Relaxed structures: P63mc BeO(11-20) on C2/c BiO2(001)

3 cells of BeO(11-20) on 2 of BiO2(001), with [1-101] along [1-10]; the film is strained by +4.9% and −0.3% in the plane and −0.7% along its normal. The learned potential PET-MAD placed the film on the substrate, for up to three pairs of terminations. DFT then relaxed up to 6 Å on each side of the interface, with the rest of the substrate held and the rest of the film rigid, and the same atoms of each slab alone.

The interface (72 Be, 32 Bi and 136 O atoms), relaxed in r2SCAN+rVV10:
240
Lattice="2.5826 6.1784 0 -7.7479 6.1784 0 0 0 51.84" pbc="T T F"
O -1.823 5.273 6.695
O -1.395 6.425 7.151
Bi -3.675 3.789 7.539
O -4.876 5.429 7.636
O -2.412 8.668 8.691
Bi -6.247 6.132 9.018
O -4.947 10.47 9.176
O -2.603 4.229 9.333
Bi -1.575 6.693 9.45
O 0.47 7.387 9.905
O -4.502 7.222 10.13
Bi -3.833 9.188 10.302
O -0.208 4.819 10.35
Bi -1.305 3.049 10.537
O -5.412 4.881 10.562
O 0.299 1.854 11.196
O -2.209 8.129 11.272
Bi 1.234 5.644 11.727
Bi -3.935 5.74 11.867
O -4.935 9.534 12.113
O -2.296 3.38 12.293
O -0.462 6.48 12.814
O -5.621 6.481 12.921
O 0.412 4.113 13.14
Bi -6.463 8.384 13.091
O -4.74 4.094 13.215
Bi -1.305 8.377 13.151
O -0.334 1.045 13.868
O -2.917 7.223 13.868
Bi -1.22 4.858 14.414
Bi -3.802 11.037 14.414
O -2.917 2.493 14.96
O -5.499 8.671 14.96
O -4.727 5.611 15.618
O 0.438 5.611 15.618
Bi -1.291 1.327 15.733
Bi -3.874 7.506 15.733
O -0.438 3.222 15.847
O -3.021 9.401 15.847
O -7.414 6.34 16.506
O -2.249 6.34 16.506
Bi -3.946 3.975 17.051
Bi 1.22 3.975 17.051
O -4.831 7.788 17.597
O 0.334 7.788 17.597
O -5.603 4.727 18.255
O -0.438 4.727 18.255
Bi -6.457 6.622 18.37
Bi -1.291 6.622 18.37
O 0.438 2.339 18.484
O -2.144 8.518 18.484
O -2.917 5.457 19.143
O 2.249 5.457 19.143
Bi -1.22 3.091 19.688
Bi -3.802 9.27 19.688
O -5.499 6.904 20.234
O -0.334 6.904 20.234
O -4.727 3.844 20.892
O 0.438 3.844 20.892
Bi -3.874 5.739 21.007
Bi 1.291 5.739 21.007
O -0.438 1.456 21.122
O -3.021 7.634 21.122
O -2.249 4.574 21.78
O -4.831 10.752 21.78
Bi -6.528 8.387 22.326
Bi -1.363 8.387 22.326
O -4.831 6.021 22.871
O 0.334 6.021 22.871
O -3.038 9.12 23.524
O -0.39 2.979 23.582
Bi -1.277 4.855 23.635
Bi -3.85 11.032 23.633
O -2.141 6.734 23.768
O -7.247 6.772 23.859
O -5.595 9.977 24.242
O -2.864 3.683 24.446
Bi -3.848 7.387 24.936
Bi -1.14 1.385 25.137
O -5.428 5.105 25.471
O -0.368 5.169 25.564
Bi 1.319 4.024 26.091
O -2.295 8.23 26.178
Bi -3.839 3.923 26.318
O 0.369 2.237 26.397
O -3.067 5.854 26.493
O 2.125 5.881 26.56
O -4.692 9.199 26.68
O -2.592 2.556 27.218
Bi -1.399 6.907 27.627
Bi -6.233 6.346 27.869
O -5.005 4.293 28.091
Bi -4.101 9.254 28.673
O -3.04 7.473 28.92
O -5.891 8.396 29.056
O -4.848 11.231 29.063
O -1.778 5.731 30.505
O -5.634 6.304 30.524
Be -2.369 7.212 30.504
Be -6.258 7.806 30.532
O -0.103 1.575 30.572
O 0.388 4.262 30.596
O -1.257 8.399 30.555
O -3.479 9.798 30.637
Be -4.17 11.373 30.577
Be -0.543 3.031 30.739
Be -4.475 3.58 30.764
Be -0.275 5.62 30.782
Be -0.605 0.672 31.793
O -1.694 3.241 31.826
Be 1.418 4.101 31.812
O -3.949 4.62 31.81
Be -2.318 4.811 31.764
Be -4.63 6.17 31.762
O 0.343 6.658 31.831
O -3.418 7.35 31.795
Be -0.289 8.208 31.795
O -5.676 8.73 31.827
O -5.147 11.465 31.842
Be -4.067 8.859 31.897
O -0.095 1.522 33.183
Be -0.741 3.073 33.194
Be -4.459 3.751 33.204
O 0.472 4.255 33.194
O -1.808 5.638 33.161
Be -0.16 5.811 33.204
O -5.553 6.315 33.161
Be -2.456 7.184 33.152
Be -6.2 7.869 33.166
O -1.246 8.379 33.173
O -3.525 9.753 33.184
Be -4.185 11.317 33.173
Be -0.591 0.668 34.501
O -1.686 3.231 34.507
Be 1.42 4.096 34.506
O -3.959 4.611 34.501
Be -2.314 4.79 34.495
Be -4.613 6.164 34.491
O 0.344 6.669 34.508
O -3.4 7.346 34.492
Be -0.307 8.218 34.502
O -5.679 8.722 34.502
Be -4.038 8.899 34.512
O -5.122 11.467 34.505
O -0.089 1.517 35.834
Be -0.733 3.069 35.834
Be -4.466 3.755 35.835
O 0.474 4.26 35.834
O -1.81 5.636 35.834
Be -0.162 5.814 35.835
O -5.553 6.319 35.834
Be -2.454 7.188 35.834
Be -6.188 7.874 35.835
O -1.248 8.379 35.834
O -3.532 9.755 35.834
Be -4.176 11.307 35.834
Be -0.592 0.666 37.169
O -1.679 3.23 37.169
Be 1.42 4.099 37.169
O -3.962 4.606 37.169
Be -2.314 4.785 37.169
Be -4.606 6.158 37.169
O 0.342 6.666 37.169
O -3.4 7.349 37.169
Be -0.302 8.218 37.169
O -5.684 8.725 37.169
Be -4.036 8.904 37.169
O -5.122 11.468 37.169
O -0.089 1.517 38.503
Be -0.733 3.069 38.503
Be -4.466 3.755 38.503
O 0.474 4.26 38.503
O -1.81 5.636 38.503
Be -0.162 5.814 38.503
O -5.553 6.319 38.503
Be -2.454 7.188 38.503
Be -6.188 7.874 38.503
O -1.248 8.379 38.503
O -3.532 9.755 38.503
Be -4.176 11.307 38.503
Be -0.592 0.666 39.838
O -1.679 3.23 39.837
Be 1.42 4.099 39.837
O -3.962 4.606 39.838
Be -2.314 4.785 39.838
Be -4.606 6.158 39.837
O 0.342 6.666 39.838
O -3.4 7.349 39.837
Be -0.302 8.218 39.837
O -5.684 8.725 39.838
Be -4.036 8.904 39.838
O -5.122 11.468 39.837
O -0.089 1.517 41.172
Be -0.733 3.069 41.172
Be -4.466 3.755 41.172
O 0.474 4.26 41.172
O -1.81 5.636 41.172
Be -0.162 5.814 41.172
O -5.553 6.319 41.172
Be -2.454 7.188 41.172
Be -6.188 7.874 41.172
O -1.248 8.379 41.172
O -3.532 9.755 41.172
Be -4.176 11.307 41.172
Be -0.595 0.66 42.479
O -1.673 3.229 42.494
Be 1.42 4.099 42.481
O -3.964 4.606 42.495
Be -2.317 4.779 42.479
Be -4.606 6.159 42.481
O 0.34 6.665 42.495
O -3.395 7.348 42.494
Be -0.302 8.218 42.481
O -5.686 8.725 42.495
Be -4.038 8.898 42.479
O -5.117 11.466 42.494
O -0.087 1.514 43.86
Be -0.72 3.075 43.88
Be -4.485 3.759 43.888
O 0.464 4.266 43.851
O -1.809 5.633 43.86
Be -0.181 5.819 43.888
O -5.562 6.326 43.851
Be -2.442 7.194 43.88
Be -6.207 7.878 43.888
O -1.258 8.386 43.851
O -3.53 9.752 43.86
Be -4.164 11.313 43.88
Be 1.626 4.081 44.931
Be -2.43 4.594 44.934
Be -4.4 6.141 44.931
Be 1.874 6.654 44.934
Be -0.096 8.2 44.931
Be -4.152 8.713 44.934
O -1.738 3.241 45.106
O -3.95 4.688 45.108
O 0.354 6.748 45.108
O -3.46 7.36 45.106
O -5.672 8.807 45.108
O -5.181 11.479 45.106

The strained slab of P63mc BeO(11-20) alone (72 Be and 72 O atoms), relaxed in r2SCAN+rVV10:
144
Lattice="2.5826 6.1784 0 -7.7479 6.1784 0 0 0 28" pbc="T T F"
O -0.029 1.577 6.722
O 0.457 4.247 6.726
O -1.751 5.697 6.721
O -5.569 6.306 6.726
O -1.265 8.366 6.726
O -3.473 9.816 6.721
Be -0.482 3.028 6.894
Be -0.232 5.6 6.892
Be -2.204 7.147 6.894
Be -6.258 7.66 6.892
Be -1.954 9.719 6.892
Be -3.926 11.266 6.894
Be -0.568 0.652 7.936
Be 1.474 4.085 7.947
Be -2.29 4.771 7.936
Be -4.552 6.144 7.947
Be -0.248 8.204 7.947
Be -4.011 8.89 7.936
O -1.643 3.216 7.977
O -3.917 4.581 7.969
O 0.388 6.64 7.969
O -3.365 7.335 7.977
O -5.638 8.7 7.969
O -5.087 11.454 7.977
O -0.046 1.499 9.339
O 0.522 4.237 9.34
O -1.768 5.618 9.339
O -5.504 6.296 9.34
O -1.2 8.356 9.34
O -3.49 9.737 9.339
Be -0.693 3.052 9.351
Be -4.424 3.732 9.352
Be -0.12 5.792 9.352
Be -2.415 7.171 9.351
Be -6.146 7.851 9.352
Be -4.137 11.29 9.351
Be -0.55 0.649 10.661
O -1.638 3.21 10.666
Be 1.46 4.079 10.663
O -3.916 4.587 10.665
Be -2.272 4.768 10.66
Be -4.566 6.138 10.663
O 0.388 6.647 10.665
O -3.36 7.329 10.666
Be -0.261 8.198 10.663
O -5.638 8.707 10.665
Be -3.993 8.887 10.66
O -5.081 11.448 10.666
O -0.045 1.497 11.997
Be -0.689 3.049 11.997
Be -4.423 3.735 11.997
O 0.517 4.239 11.996
O -1.767 5.616 11.997
Be -0.118 5.794 11.997
O -5.509 6.299 11.996
Be -2.411 7.168 11.997
Be -6.145 7.853 11.997
O -1.205 8.358 11.996
O -3.489 9.735 11.997
Be -4.133 11.286 11.997
Be -0.549 0.645 13.331
O -1.635 3.21 13.331
Be 1.463 4.078 13.331
O -3.919 4.586 13.331
Be -2.271 4.764 13.331
Be -4.563 6.138 13.331
O 0.385 6.646 13.331
O -3.357 7.329 13.331
Be -0.259 8.197 13.331
O -5.641 8.705 13.331
Be -3.992 8.883 13.331
O -5.079 11.448 13.331
O -0.045 1.497 14.665
Be -0.689 3.049 14.665
Be -4.423 3.735 14.666
O 0.517 4.239 14.665
O -1.767 5.616 14.665
Be -0.118 5.794 14.666
O -5.509 6.299 14.665
Be -2.411 7.168 14.665
Be -6.145 7.853 14.666
O -1.205 8.358 14.665
O -3.489 9.735 14.665
Be -4.133 11.286 14.665
Be -0.549 0.645 16
O -1.635 3.21 16
Be 1.463 4.078 16
O -3.919 4.586 16
Be -2.271 4.764 16
Be -4.563 6.138 16
O 0.385 6.646 16
O -3.357 7.329 16
Be -0.259 8.197 16
O -5.641 8.705 16
Be -3.992 8.883 16
O -5.079 11.448 16
O -0.045 1.497 17.334
Be -0.689 3.049 17.334
Be -4.423 3.735 17.334
O 0.517 4.239 17.334
O -1.767 5.616 17.334
Be -0.118 5.794 17.334
O -5.509 6.299 17.334
Be -2.411 7.168 17.334
Be -6.145 7.853 17.334
O -1.205 8.358 17.334
O -3.489 9.735 17.334
Be -4.133 11.286 17.334
Be -0.552 0.639 18.641
Be 1.463 4.079 18.643
Be -2.273 4.758 18.641
Be -4.563 6.138 18.643
Be -0.259 8.198 18.643
Be -3.995 8.877 18.641
O -1.63 3.208 18.657
O -3.921 4.585 18.657
O 0.383 6.645 18.657
O -3.352 7.327 18.657
O -5.643 8.704 18.657
O -5.073 11.446 18.657
O -0.044 1.493 20.023
Be -0.677 3.055 20.042
O 0.508 4.246 20.014
O -1.765 5.612 20.023
O -5.519 6.306 20.014
Be -2.399 7.173 20.042
O -1.214 8.365 20.014
O -3.487 9.731 20.023
Be -4.12 11.292 20.042
Be -4.442 3.739 20.051
Be -0.138 5.798 20.051
Be -6.164 7.858 20.051
Be 1.669 4.061 21.093
Be -2.387 4.574 21.096
Be -4.357 6.12 21.093
Be 1.917 6.633 21.096
Be -0.052 8.18 21.093
Be -4.109 8.693 21.096
O -1.695 3.221 21.268
O -3.907 4.668 21.27
O 0.397 6.727 21.27
O -3.417 7.34 21.268
O -5.629 8.787 21.27
O -5.138 11.459 21.268

The interface (72 Be, 32 Bi and 136 O atoms), relaxed in r2SCAN+rVV10:
240
Lattice="2.5826 6.1784 0 -7.7479 6.1784 0 0 0 50.4" pbc="T T F"
Bi -3.991 3.705 6.543
O -0.854 7.822 6.533
O -5.319 5.688 6.789
O 0.043 1.902 7.654
O -2.922 8.88 7.677
O -2.607 4.03 8.092
Bi -1.598 6.889 8.216
Bi -6.403 6.534 8.251
O -5.173 11.05 8.648
Bi -1.191 2.878 9.182
O 0.266 7.289 9.233
O -0.321 4.733 9.299
O -4.786 7.506 9.274
Bi -3.929 9.444 9.408
O -5.364 5.013 9.586
O 0.316 1.708 10.25
O -2.342 8.175 10.191
Bi 1.123 5.638 10.604
Bi -3.867 5.787 10.895
O -2.287 3.333 11.053
O -4.922 9.628 11.239
O -0.554 6.439 11.849
O -5.553 6.511 11.993
Bi -1.238 8.394 12.008
O 0.368 4.054 12.141
Bi -6.492 8.37 12.077
O -4.67 4.12 12.2
O -0.334 1.045 12.83
O -2.917 7.223 12.83
Bi -1.22 4.858 13.376
Bi -3.802 11.037 13.376
O -2.917 2.493 13.921
O -5.499 8.671 13.921
O -4.727 5.611 14.58
O 0.438 5.611 14.58
Bi -1.291 1.327 14.694
Bi -3.874 7.506 14.694
O -0.438 3.222 14.809
O -3.021 9.401 14.809
O -7.414 6.34 15.467
O -2.249 6.34 15.467
Bi -3.946 3.975 16.013
Bi 1.22 3.975 16.013
O -4.831 7.788 16.558
O 0.334 7.788 16.558
O -5.603 4.727 17.217
O -0.438 4.727 17.217
Bi -6.457 6.622 17.331
Bi -1.291 6.622 17.331
O 0.438 2.339 17.446
O -2.144 8.518 17.446
O -2.917 5.457 18.104
O 2.249 5.457 18.104
Bi -1.22 3.091 18.65
Bi -3.802 9.27 18.65
O -5.499 6.904 19.195
O -0.334 6.904 19.195
O -4.727 3.844 19.854
O 0.438 3.844 19.854
Bi -3.874 5.739 19.968
Bi 1.291 5.739 19.968
O -0.438 1.456 20.083
O -3.021 7.634 20.083
O -2.249 4.574 20.741
O -4.831 10.752 20.741
Bi -6.528 8.387 21.287
Bi -1.363 8.387 21.287
O -4.831 6.021 21.833
O 0.334 6.021 21.833
O -0.401 2.989 22.498
O -2.982 9.153 22.523
Bi -1.27 4.859 22.562
Bi -3.85 11.043 22.69
O -7.263 6.761 22.791
O -2.098 6.774 22.777
O -2.804 3.684 23.475
O -5.429 9.806 23.562
Bi -1.408 1.218 23.836
Bi -3.774 7.478 24.013
O -0.29 5.252 24.359
O -5.188 5.368 24.394
O -0.241 2.335 25.321
Bi -3.773 4.049 25.263
Bi 1.08 4.006 25.291
O 2.091 5.84 25.337
O -2.956 9.018 25.354
O -2.679 6.016 25.513
O -0.432 8.128 25.539
O -5.723 8.845 26.513
Bi 0.324 0.985 26.924
Bi -1.094 6.658 26.87
O -0.225 4.668 27.014
O -4.232 4.434 27.185
Bi -3.567 9.585 27.395
O 0.942 7.06 27.737
O -2.492 7.815 27.928
Be 0.112 4.783 28.594
O -0.839 5.935 29.123
O 1.461 4.402 29.226
O -4.683 6.404 29.344
Be 0.351 7.201 29.27
O -6.884 7.86 29.33
O -2.941 2.384 29.384
Be -4.138 4.95 29.42
Be -1.885 8.415 29.387
O -2.59 9.912 29.433
Be -5.991 9.123 29.574
Be -6.152 6.518 29.657
O -3.018 4.803 30.549
Be -1.809 5.966 30.52
Be -0.185 1.878 30.623
Be -2.362 3.239 30.56
Be 1.876 5.29 30.558
O -6.804 5.46 30.623
O 1.271 6.828 30.565
Be -4.09 7.311 30.574
O -2.487 7.499 30.614
O -4.781 8.889 30.582
O -0.779 3.339 30.659
Be -3.579 10.082 30.666
Be -0.266 4.223 31.882
O 1.402 4.415 31.922
Be -3.96 4.933 31.944
O -0.879 5.802 31.886
Be 0.308 7.004 31.921
O -2.921 2.363 31.973
Be -6.278 6.308 32.014
O -4.634 6.48 31.955
O -6.904 7.85 31.956
Be -1.956 8.354 31.955
Be -5.715 9.047 31.986
O -2.611 9.925 31.969
Be -0.117 1.851 33.28
Be -2.388 3.206 33.267
O -0.745 3.396 33.287
O -3.025 4.774 33.264
Be 1.891 5.271 33.264
O -6.785 5.444 33.29
Be -1.812 5.954 33.25
O 1.268 6.825 33.259
Be -4.107 7.325 33.277
O -2.473 7.503 33.279
O -4.75 8.887 33.275
Be -3.543 10.076 33.291
O -2.897 2.36 34.605
Be -0.241 4.242 34.606
O 1.407 4.42 34.605
Be -3.975 4.928 34.605
O -0.876 5.796 34.605
Be -6.267 6.301 34.606
O -4.619 6.479 34.605
Be 0.33 6.987 34.605
O -6.903 7.856 34.605
Be -1.963 8.361 34.606
Be -5.697 9.047 34.605
O -2.598 9.915 34.605
Be -0.101 1.838 35.94
Be -2.393 3.212 35.94
O -0.745 3.39 35.94
O -3.029 4.766 35.94
Be 1.911 5.271 35.94
O -6.771 5.449 35.94
Be -1.822 5.957 35.94
O 1.276 6.826 35.94
Be -4.115 7.331 35.94
O -2.466 7.509 35.94
O -4.75 8.885 35.94
Be -3.544 10.076 35.94
O -2.897 2.36 37.274
Be -0.241 4.242 37.275
O 1.407 4.42 37.274
Be -3.975 4.928 37.274
O -0.876 5.796 37.274
Be -6.267 6.301 37.275
O -4.619 6.479 37.274
Be 0.33 6.987 37.274
O -6.903 7.856 37.274
Be -1.963 8.361 37.275
Be -5.697 9.047 37.274
O -2.598 9.915 37.274
Be -0.101 1.838 38.609
Be -2.393 3.212 38.609
O -0.745 3.39 38.609
O -3.029 4.766 38.608
Be 1.911 5.271 38.609
O -6.771 5.449 38.609
Be -1.822 5.957 38.609
O 1.276 6.826 38.608
Be -4.115 7.331 38.609
O -2.466 7.509 38.609
O -4.75 8.885 38.608
Be -3.544 10.076 38.609
O -2.897 2.36 39.943
Be -0.241 4.242 39.943
O 1.407 4.42 39.943
Be -3.975 4.928 39.943
O -0.876 5.796 39.943
Be -6.267 6.301 39.943
O -4.619 6.479 39.943
Be 0.33 6.987 39.943
O -6.903 7.856 39.943
Be -1.963 8.361 39.943
Be -5.697 9.047 39.943
O -2.598 9.915 39.943
Be -2.391 3.218 41.25
Be 1.914 5.277 41.25
Be -4.112 7.337 41.25
Be -0.101 1.838 41.252
O -0.743 3.391 41.266
O -3.034 4.768 41.265
O -6.769 5.45 41.266
Be -1.823 5.957 41.252
O 1.27 6.827 41.265
O -2.464 7.51 41.266
O -4.756 8.887 41.265
Be -3.545 10.076 41.252
O -2.899 2.364 42.631
O 1.406 4.423 42.631
O -0.867 5.79 42.622
O -4.62 6.483 42.631
O -6.893 7.849 42.622
O -2.589 9.908 42.622
Be -0.222 4.237 42.659
Be -3.987 4.922 42.651
Be -6.248 6.297 42.659
Be 0.317 6.981 42.651
Be -1.944 8.356 42.659
Be -5.709 9.041 42.651
Be -0.307 1.856 43.702
Be -2.277 3.402 43.705
Be 2.028 5.462 43.705
Be -2.029 5.975 43.702
Be -3.999 7.521 43.705
Be -3.751 10.094 43.702
O -0.757 3.308 43.879
O -2.969 4.756 43.877
O 1.335 6.815 43.877
O -2.479 7.427 43.879
O -4.691 8.874 43.877
O -4.2 11.546 43.879
